Relaxed point defects in CoAl3 (C2/m)

Each is one defect in a periodic cell, named by the atoms that it adds and removes. Nearby atoms may have rearranged, and its site needn't be the most stable one. Unless it was free, the lattice is the bulk crystal's, which may come from another functional.

One interstitial C atom (Al48CCo16), relaxed in r2SCAN with the lattice free:
65
Lattice="-5.1167 -2.0034 -6.6354 8.4152 -6.1506 -0.0161 -16.7656 -4.0098 0.0676" pbc="T T T"
Al -4.779 -6.098 -6.548
Al -12.696 -8.165 -6.376
Al -15.173 -6.844 -6.101
Al -6.959 -7.849 -5.956
Al -6.948 -4.184 -5.952
Al -9.697 -4.035 -5.964
Al -15.318 -10.023 -5.906
Al -9.687 -8.066 -5.883
Al -1.289 -6.134 -5.927
C -15.962 -5.014 -5.916
Al -17.887 -5.989 -5.813
Co -2.205 -8.165 -5.158
Co -2.16 -4.037 -5.184
Co -10.647 -10.096 -5.139
Co -10.624 -6.067 -5.112
Al -4.566 -8.279 -4.887
Al -4.518 -3.98 -4.86
Al -12.948 -10.269 -4.764
Al -12.95 -5.964 -4.78
Co -5.878 -6.081 -4.489
Co -14.439 -4.029 -4.485
Co -5.975 -2.056 -4.488
Al -8.4 -10.029 -4.415
Co -14.239 -8.158 -4.443
Al 0.059 -8.177 -4.432
Al 0.028 -4.228 -4.36
Al -8.37 -6.06 -4.326
Al -3.151 -6.125 -4.021
Al -2.986 -2.003 -3.993
Al -11.517 -8.132 -3.884
Al -11.352 -4.021 -3.933
Al -6.736 -8.129 -3.315
Al 1.65 -6.169 -3.311
Al -15.117 -6.096 -3.304
Al -6.675 -4.063 -3.293
Al -1.967 -8.095 -2.681
Al -2.078 -4.089 -2.664
Al -10.333 -10.135 -2.57
Al -10.469 -6.115 -2.577
Al -5.109 -2.013 -2.256
Al -5.106 -6.106 -2.183
Al -13.47 -4.06 -2.229
Co 0.889 -4.086 -2.159
Co -7.539 -10.19 -2.136
Co 0.794 -8.182 -2.115
Al -13.515 -8.132 -2.119
Co -7.457 -6.122 -2.11
Al -8.863 -4.161 -1.896
Al -0.522 -6.049 -1.766
Al -0.539 -2.119 -1.828
Al -8.888 -8.032 -1.695
Co -2.881 -6.084 -1.461
Co -2.875 -2.024 -1.472
Co -11.265 -8.12 -1.415
Co -11.179 -3.998 -1.36
Al -6.448 -8.424 -0.66
Al 1.864 -6.339 -0.66
Al 4.617 -6.145 -0.695
Al -3.794 -4.053 -0.668
Al -3.683 -8.079 -0.596
Al -12.251 -6.091 -0.624
Al -14.908 -5.934 -0.638
Al -6.573 -3.792 -0.611
Al -0.622 -8.279 -0.162
Al 8.135 -6.19 -0.122
